Relaxed structures: amorphous Hf50La39Al11 oxynitride with 13% N

A learned potential made each cell by melting and quenching, and DFT then relaxed it at 0 K.

A cell of the glass, with its volume free (Al4Hf19La14N8O53), relaxed in r2SCAN+rVV10:
98
Lattice="11.1926 0 0 0 11.1926 0 0 0 11.1926" pbc="T T T"
O 2.666 3.851 0.017
La 7.558 6.166 0.028
O 5.193 6.578 0.096
O 6.181 0.008 0.161
N 10.332 7.96 0.22
Al 5.294 1.484 0.335
O 2.31 8.132 0.546
Hf 8.177 11.121 0.457
Hf 9.492 3.201 0.721
La 1.283 10.22 0.683
La 5.061 8.99 0.828
O 1.906 1.624 0.977
La 4.536 4.549 0.963
Hf 0.813 6.812 0.961
O 10.882 4.992 1.333
O 10.113 10.517 1.274
Hf 1.249 3.614 1.533
O 7.536 9.433 1.591
O 3.595 10.617 1.613
O 8.076 4.077 1.906
O 4.855 1.934 1.982
O 2.207 5.485 1.997
Hf 9.408 8.519 2.053
O 10.68 2.526 2.358
O 8.193 0.913 2.52
N 8.046 6.927 2.479
Hf 2.988 1.056 2.636
O 1.106 0.028 2.776
O 10.945 7.36 2.785
Hf 10.305 0.554 2.941
O 2.571 3.105 3.048
N 5.001 5.155 3.235
La 9.683 5.399 3.318
La 6.693 2.918 3.454
Hf 6.364 6.642 3.658
O 5.453 8.42 3.741
O 9.387 9.885 3.734
La 6.968 10.374 3.785
Hf 2.959 4.974 3.912
O 0.767 4.776 4.426
O 3.026 0.73 4.682
O 6.001 1.115 4.781
O 2.416 6.777 4.774
O 10.946 0.813 4.852
O 8.259 2.74 5.144
Al 1.434 0.781 5.51
N 6.952 6.138 5.523
O 9.909 5.724 5.746
La 3.919 8.233 5.697
La 10.446 3.098 5.835
O 3.692 4.499 5.761
Hf 0.71 6.309 5.792
O 7.601 10.634 6.029
O 1.442 2.457 6.053
La 9.818 10.08 6.061
Hf 4.541 1.038 6.194
O 0.259 8.218 6.16
O 4.328 10.248 6.506
Hf 7.458 1.473 6.644
O 5.782 2.987 6.628
O 1.346 10.712 6.712
Hf 5.626 5.119 6.855
Hf 8.488 6.427 7.023
O 9.427 1.059 7.075
Hf 2.619 3.62 7.253
O 1.246 5.369 7.443
O 4.709 6.883 7.353
O 8.5 8.38 7.383
Al 0.997 9.15 7.442
N 3.449 1.831 7.786
N 5.868 0.621 7.872
O 9.885 3.724 8.011
O 2.468 8.47 8.006
N 7.232 5.26 8.178
La 6.679 9.608 8.374
O 7.512 2.448 8.515
O 4.258 4.353 8.488
O 10.903 9.572 8.537
O 9.997 6.497 8.63
O 1.248 3.261 8.73
La 3.373 10.672 8.7
Hf 5.383 2.494 8.781
Al 8.316 3.944 8.807
La 10.254 0.974 9.192
Hf 11.156 4.809 9.299
La 3.456 6.851 9.399
Hf 9.608 8.346 9.529
O 4.695 9.041 9.743
O 1.381 0.337 9.843
O 8.682 10.313 9.802
O 7.654 7.931 9.959
Hf 2.165 2.19 10.171
O 4.062 1.368 10.255
O 9.1 4.521 10.33
O 1.205 6.033 10.286
O 5.886 3.012 10.787
O 0.152 3.1 10.85
N 8.905 1.637 10.925

A cell of the glass, with its volume free (Al4Hf19La16N8O56), relaxed in r2SCAN+rVV10:
103
Lattice="11.3724 0 0 0 11.3724 0 0 0 11.3724" pbc="T T T"
Hf 4.565 8.654 0.244
La 7.542 11.2 0.207
O 3.505 6.689 0.29
O 8.663 8.645 0.291
N 6.736 2.136 0.413
O 2.61 9.321 0.372
Hf 3.069 4.506 0.5
O 1.24 5.496 0.451
Hf 1.496 7.492 0.68
Hf 7.622 6.794 1.049
O 0.09 9.791 0.958
La 10.855 1.17 1.139
La 4.265 1.356 1.06
O 10.743 7.26 1.094
O 2.002 0.686 1.599
Hf 6.805 3.857 1.669
O 4.742 4 1.818
La 10.906 4.641 1.936
Hf 9.782 9.118 2.035
O 9.108 11.024 2.097
O 5.797 0.061 2.171
O 8.591 5.155 2.247
O 4.815 8.837 2.249
O 2.201 3.894 2.325
Hf 1.909 10.15 2.271
O 6.198 6.113 2.351
O 1.712 8.099 2.583
O 8.126 7.973 2.697
O 10.742 2.518 3.068
O 7.162 2.636 3.372
O 0.353 10.991 3.368
O 4.111 2.052 3.485
Hf 3.681 4.23 3.648
Hf 5.291 7.329 3.565
O 3.642 6.241 3.83
Hf 5.097 10.601 3.785
O 10.479 8.525 3.871
La 1.728 1.58 3.988
N 3.075 10.558 3.977
O 11.028 5.703 4.134
Al 5.71 2.204 4.266
La 8.762 6.505 4.363
La 9.033 1.443 4.514
Al 11.031 10.019 4.613
La 1.475 7.303 4.717
O 5.845 9.01 4.68
O 5.305 3.818 4.936
O 5.908 0.686 5.157
O 2.422 3.886 5.214
O 6.335 6.543 5.176
O 9.65 10.776 5.308
O 11.217 2.003 5.803
O 0.755 9.424 5.84
La 11.339 4.266 5.886
O 8.108 4.662 6.128
O 3.242 8.293 6.109
O 2.183 0.81 6.156
Hf 2.662 10.234 6.269
Hf 6.106 4.937 6.452
O 8.059 1.458 6.708
O 9.46 7.089 6.722
O 1.477 5.911 6.81
La 5.614 8.264 6.895
Al 0.953 1.549 7.14
O 4.405 6.117 7.062
O 4.643 10.558 7.142
Hf 3.044 4.549 7.167
La 9.479 9.432 7.159
Hf 6.457 0.439 7.306
O 7.254 10.005 7.428
O 4.947 3.734 7.746
N 1.777 3.017 7.944
O 10.273 4.167 7.917
Hf 8.804 5.6 7.882
O 6.856 6.232 7.994
O 11.351 0.617 8.241
La 2.396 7.565 8.341
N 2.282 9.967 8.324
O 4.898 1.236 8.739
La 9.431 1.839 8.775
O 7.844 3.768 9.12
O 7.287 0.889 9.235
O 2.866 5.26 9.176
O 10.196 9.314 9.23
Hf 4.037 10.63 9.15
O 4.427 8.473 9.345
Hf 3.183 2.447 9.389
La 0.446 4.553 9.706
La 5.333 5.854 9.784
N 9.417 6.095 9.849
Hf 6.296 2.629 9.888
La 0.716 10.61 9.989
O 0.807 7.747 10.143
O 2.839 0.613 10.167
Hf 10.137 7.812 10.526
N 4.509 3.489 10.581
Al 8.727 4.483 10.596
O 9.757 0.465 10.694
O 1.954 3.084 10.928
O 5.126 10.512 10.984
N 10.171 3.489 11.166
O 6.198 7.574 11.258
N 7.138 5.001 11.355

A cell of the glass, with its volume free (Al4Hf19La14N8O53), relaxed in r2SCAN+rVV10:
98
Lattice="11.1158 0 0 0 11.1158 0 0 0 11.1158" pbc="T T T"
O 5.364 0.975 0.042
Hf 9.415 9.141 0.08
Hf 11.029 1.202 0.203
O 8.76 4.925 0.209
La 5.398 9.714 0.338
O 4.178 5.45 0.372
O 2.569 8.118 0.851
O 7.739 9.705 1.034
O 1.822 1.015 1.23
N 10.513 7.527 1.241
O 9.826 11 1.165
N 10.711 2.843 1.292
O 6.376 3.911 1.325
Hf 2.005 10.069 1.336
O 3.687 2.765 1.401
Al 4.707 4.183 1.469
O 5.441 7.691 1.465
Hf 3.714 6.836 1.927
Hf 9.23 5.695 1.978
La 1.401 3.916 2.116
O 7.756 1.415 2.205
Al 8.275 10.804 2.331
O 3.789 10.492 2.369
O 7.527 6.36 2.488
Hf 9.597 2.207 2.917
O 4.49 5.117 2.976
O 1.877 6.273 2.975
Hf 3.735 1.348 3.102
Hf 0.338 7.698 3.057
N 9.069 4.123 3.236
N 1.281 9.524 3.169
O 7.048 10.172 3.576
O 9.286 0.237 3.747
O 3.979 7.876 3.661
O 2.771 3.004 3.783
La 6.842 4.152 3.849
La 6.362 7.951 3.82
O 10.407 6.167 3.95
O 0.153 2.15 4.062
O 5.352 1.486 4.206
O 9.966 8.634 4.256
Hf 3.052 9.525 4.381
N 2.657 0.523 4.691
Hf 7.385 0.644 4.869
O 8.239 2.409 4.899
La 11.058 10.683 5.02
Al 1.67 2.37 5.134
La 3.103 5.372 5.094
Al 9.453 7.18 5.079
O 7.924 6.322 5.237
O 1.181 4.187 5.356
La 10.105 4.049 5.573
O 4.669 9.914 5.74
O 5.197 6.748 5.777
O 1.995 8.575 5.797
Hf 4.148 0.811 6.174
O 6.456 4.162 6.35
O 8.554 10.962 6.315
O 3.138 2.589 6.401
O 6.14 1.168 6.639
O 0.595 1.634 6.556
O 10.215 7.191 6.651
Hf 6.687 6.065 6.996
O 2.455 6.346 7.206
O 7.377 8.083 7.277
Hf 0.921 7.703 7.468
La 4.218 8.141 7.497
O 9.105 3.113 7.562
Hf 7.144 2.784 7.72
O 0.446 9.746 7.666
O 3.146 0.105 7.806
La 6.876 10.301 7.992
La 9.944 0.787 8.114
Hf 1.956 2.282 8.116
O 1.041 3.987 8.439
O 8.253 5.789 8.393
O 5.294 6.216 8.53
Hf 9.01 7.654 8.501
O 7.559 1.147 8.884
O 2.21 8.193 9.112
Hf 1.834 10.302 9.092
N 10.875 7.045 9.185
O 9.111 9.722 9.237
La 3.085 5.11 9.3
O 5.345 9.188 9.252
N 3.473 2.835 9.409
O 6.725 3.724 9.378
N 1.069 1.03 9.532
La 10.14 4.435 9.526
O 9.692 2.025 10.081
O 8.228 7.651 10.412
La 6.675 5.885 10.644
O 3.173 10.539 10.684
Hf 0.916 7.365 10.814
Hf 3.479 1.494 10.865
O 0.55 9.656 10.893
La 7.409 2.224 11.1
O 1.349 5.456 11.103

A cell of the glass, with its volume free (Al5Hf18La15N8O54), relaxed in r2SCAN+rVV10:
100
Lattice="11.2783 0 0 0 11.2783 0 0 0 11.2783" pbc="T T T"
Hf 3.977 5.635 0.019
O 5.485 4.262 0.07
O 9.551 8.058 0.118
O 5.446 9.577 0.212
O 8.058 3.189 0.262
La 0.739 0.299 0.441
O 1.329 9.148 0.623
O 7.21 0.268 0.674
Hf 0.928 4.486 0.802
O 1.889 6.345 0.757
O 8.084 6.046 0.948
Hf 3.478 9.374 0.89
O 0.389 2.524 1.257
O 10.795 6.008 1.672
La 8.868 1.722 1.837
O 4.535 5.679 1.958
Hf 8.964 7.498 2.044
Hf 0.883 7.733 2.017
La 6.683 4.483 2.19
O 4.183 10.502 2.369
O 2.721 8.318 2.675
O 7.291 8.271 2.729
O 10.537 8.697 2.748
La 6.507 10.521 2.827
O 8.824 10.913 2.807
N 0.684 0.239 2.946
N 1.359 4.352 2.931
O 3.205 1.883 2.99
N 6.538 2.147 3.081
Hf 1.304 2.258 3.158
O 9.59 3.518 3.465
Hf 10.82 5.068 3.59
La 3.075 6.055 3.714
O 9.248 6.597 3.873
O 0.822 6.877 3.905
Hf 10.381 10.635 3.986
Hf 4.838 1.935 4.131
La 2.616 10.448 4.08
O 6.988 4.873 4.605
O 4.494 0.207 4.984
La 7.125 7.602 5.026
O 0.551 9.415 5.034
Hf 10.639 7.661 5.111
O 1.291 2.367 5.184
O 4.84 6.369 5.331
O 9.265 9.138 5.257
O 6.629 9.786 5.293
N 9.977 0.86 5.358
N 4.437 3.347 5.587
La 8.499 3.285 5.617
Al 5.556 4.797 5.585
O 10.68 5.329 5.606
O 2.251 5.419 5.954
O 2.957 8.786 6.313
Hf 2.435 3.563 6.372
O 6.74 1.691 6.569
Hf 0.133 1.464 6.766
La 8.413 10.967 6.768
La 5.049 10.244 6.927
N 1.634 0.112 7.031
O 8.283 6.955 7.045
Hf 1.191 9.367 6.989
N 11.194 7.626 7.113
O 6.128 4.637 7.274
La 3.497 6.724 7.464
O 9.41 4.09 7.641
Hf 11.077 5.247 7.598
O 5.731 7.896 7.606
Hf 5.314 2.613 7.652
N 0.782 3.361 7.677
Al 9.543 7.824 7.936
O 9.897 1.103 8.063
O 3.407 3.569 8.209
O 4.309 0.941 8.321
Hf 6.822 6.264 8.303
O 9.31 9.47 8.382
O 1.59 5.99 8.704
O 3.865 9.521 8.874
Hf 2.544 0.032 8.952
O 1.224 9.65 9.047
O 6.499 10.377 9.125
O 9.915 6.602 9.232
O 6.417 2.574 9.325
Al 1.825 3.458 9.332
O 4.998 6.269 9.444
La 9.72 2.733 9.624
O 1.609 1.655 9.719
O 7.78 5.146 9.709
O 7.343 7.686 9.84
Hf 5.365 8.508 9.771
La 0.702 7.615 10.024
O 0.138 4.205 10.214
Al 6.873 3.839 10.44
La 8.477 10.08 10.504
Al 8.603 6.602 10.586
La 5.436 0.662 10.712
O 2.625 4.12 10.906
O 3.821 7.705 11.031
O 3.087 11.051 11.025
O 9.88 0.647 11.054

A cell of the glass, with its volume free (Al4Hf19La14N8O53), relaxed in r2SCAN+rVV10:
98
Lattice="11.1362 0 0 0 11.1362 0 0 0 11.1362" pbc="T T T"
O 5.186 1.3 0.069
Hf 4.671 8.8 0.113
N 2.824 3.742 0.247
Hf 0.483 10.501 0.176
O 7.862 3.546 0.276
Hf 0.862 3.073 0.447
Hf 10.771 6.585 0.656
N 10.854 8.633 0.682
O 2.369 9.931 0.679
O 1.683 6.472 0.78
Hf 6.629 0.014 0.95
Hf 8.938 1.996 1.154
La 6.901 5.662 1.192
La 3.379 1.044 1.423
O 10.251 3.727 1.356
Hf 3.482 5.388 1.356
O 4.109 7.337 1.365
O 10.763 0.608 1.454
N 4.989 10.026 1.805
N 7.025 1.563 2.23
O 5.065 4.536 2.311
La 1.927 8.277 2.251
O 1.324 2.394 2.384
O 7.739 9.98 2.415
O 10.135 6.402 2.452
O 7.223 7.33 2.97
O 9.411 1.872 3.141
O 7.511 4.465 3.232
O 2.63 5.596 3.2
Hf 5.978 8.923 3.247
Hf 0.128 0.838 3.386
O 4.205 2.111 3.418
Hf 6.06 3.05 3.413
O 0.425 9.83 3.513
La 9.793 4.33 3.811
La 9.48 8.216 3.789
Hf 7.874 0.421 3.859
O 2.064 0.475 4.226
O 4.704 7.51 4.188
La 2.327 3.259 4.371
Al 3.266 6.588 4.55
N 6.443 10.219 4.729
O 1.938 7.748 4.801
O 9.652 0.095 4.885
O 6.91 1.802 4.946
O 10.566 6.266 4.926
O 0.107 2.357 4.973
La 6.52 6.022 4.987
La 4.587 0.595 5.31
O 5.445 3.807 5.372
Hf 1.491 9.929 5.381
O 8.404 4.691 5.746
O 8.063 7.635 5.661
O 3.228 5.382 5.796
Al 0.673 7.062 5.848
O 3.416 9.865 5.881
O 10.851 8.619 6.01
Al 10.487 1.153 6.099
O 3.109 2.463 6.484
N 0.658 0.061 6.778
La 7.11 9.375 6.916
La 7.444 3.096 7.034
Hf 4.155 4.146 7.032
O 0.633 6.018 7.233
La 9.35 6.281 7.25
O 9.542 1.816 7.384
O 5.191 7.964 7.358
O 5.332 10.889 7.433
O 5.852 5.168 7.664
N 1.798 8.694 7.746
Hf 3.716 9.333 7.848
Hf 11.047 9.43 7.926
O 8.93 10.09 8.321
La 1.798 1.382 8.42
O 8.675 4.442 8.509
O 7.512 7.447 8.549
O 7.207 1.375 8.711
O 3.18 4.892 8.651
O 4.556 2.707 8.83
Hf 5.682 6.753 8.95
O 10.451 7.818 9.029
O 3.39 11.037 9.033
La 1.667 6.645 9.123
Hf 5.338 0.799 9.237
Hf 9.098 0.809 9.205
O 11.106 10.891 9.429
O 3.904 7.96 9.534
Al 3.994 3.989 9.981
O 5.955 10.147 10.213
O 10.158 2.336 10.297
Hf 9.349 4.277 10.297
La 8.498 8.659 10.337
O 0.179 4.897 10.406
O 5.034 5.302 10.591
O 1.575 1.315 10.871
O 6.308 7.641 10.901
O 8.912 6.199 10.982
N 8.45 0.257 11.085

A cell of the glass, with its volume free (Al4Hf19La14N8O53), relaxed in r2SCAN+rVV10:
98
Lattice="11.1564 0 0 0 11.1564 0 0 0 11.1564" pbc="T T T"
Hf 8.64 0.57 0.038
O 0.577 4.476 0.036
Hf 5.146 5.674 0.008
Hf 6.147 8.729 0.034
Hf 2.538 3.9 0.203
La 2.552 8.072 0.342
O 8.103 2.59 0.406
Hf 10.005 3.506 0.506
O 3.123 5.784 0.597
La 9.346 7.51 1.004
O 10.451 1.462 1.186
La 5.842 2.08 1.294
O 4.692 8.909 1.517
O 1.639 11.011 1.559
O 0.476 7.654 1.822
O 7.459 8.814 1.845
O 5.575 5.501 1.888
O 7.894 0.507 2.037
O 4.247 0.559 2.148
N 2.583 3.258 2.17
O 10.272 4.139 2.406
Hf 2.469 1.362 2.726
O 8.314 6.256 2.69
Al 4.405 10.074 2.772
La 1.026 5.807 3.246
La 0.683 9.635 3.278
La 9.688 1.568 3.411
Hf 7.694 10.146 3.421
O 5.812 2.719 3.469
Al 9.137 4.977 3.466
La 6.241 7.036 3.48
O 9.691 10.248 3.651
O 0.758 0.969 3.844
O 3.062 9.694 3.843
O 5.72 10.112 3.93
O 3.129 6.171 4.052
La 4.007 4.005 4.247
O 8.55 3.566 4.295
O 3.066 1.761 4.631
O 10.181 5.695 4.688
O 0.817 7.807 4.664
O 7.738 0.856 4.845
O 7.756 8.538 4.82
Hf 6.875 2.807 5.239
O 6.29 4.94 5.243
O 1.232 3.695 5.524
La 2.961 7.939 5.612
La 4.505 0.22 5.769
Hf 1.285 1.522 5.763
N 5.313 7.655 6.029
O 10.419 1.463 6.11
La 10.109 7.784 6.121
O 5.165 2.412 6.293
La 9.951 4.026 6.332
O 2.115 10.906 6.302
Hf 6.966 8.819 6.708
Hf 8.566 0.611 6.826
O 3.912 4.948 6.751
Hf 5.749 5.895 6.899
O 6.545 10.858 6.943
N 8.053 2.708 6.953
N 8.929 9.696 7.056
Hf 2.047 4.478 7.286
O 1.181 6.266 7.305
O 7.555 6.962 7.295
O 1.986 2.254 7.61
N 0.285 8.959 7.788
O 9.673 5.869 7.997
O 2.916 8.473 8.047
N 4.165 0.15 8.349
O 0.179 3.81 8.268
Hf 2.284 10.399 8.32
Al 1.38 7.691 8.356
La 4.224 2.596 8.63
O 0.45 0.371 8.835
Hf 9.968 9.826 8.834
N 8.395 0.497 9.015
Al 0.653 2.192 8.956
O 6.303 5.261 8.956
O 6.448 8.993 9.042
Hf 6.196 11.035 8.995
La 7.883 3.122 9.193
O 2.589 4.427 9.214
Hf 8.07 6.539 9.241
Hf 11.059 5.436 9.478
O 6.046 1.825 9.718
O 9.156 8.152 9.783
O 0.971 7.066 9.939
O 10.292 2.273 10.002
O 1.908 10.007 10.313
O 1.816 2.04 10.418
N 9.244 5.178 10.51
O 4.619 7.535 10.531
Hf 0.712 0.371 11.05
O 4.587 3.672 10.965
O 10.136 10.362 10.995
O 6.697 10.74 11.046
O 7.064 6.915 11.066
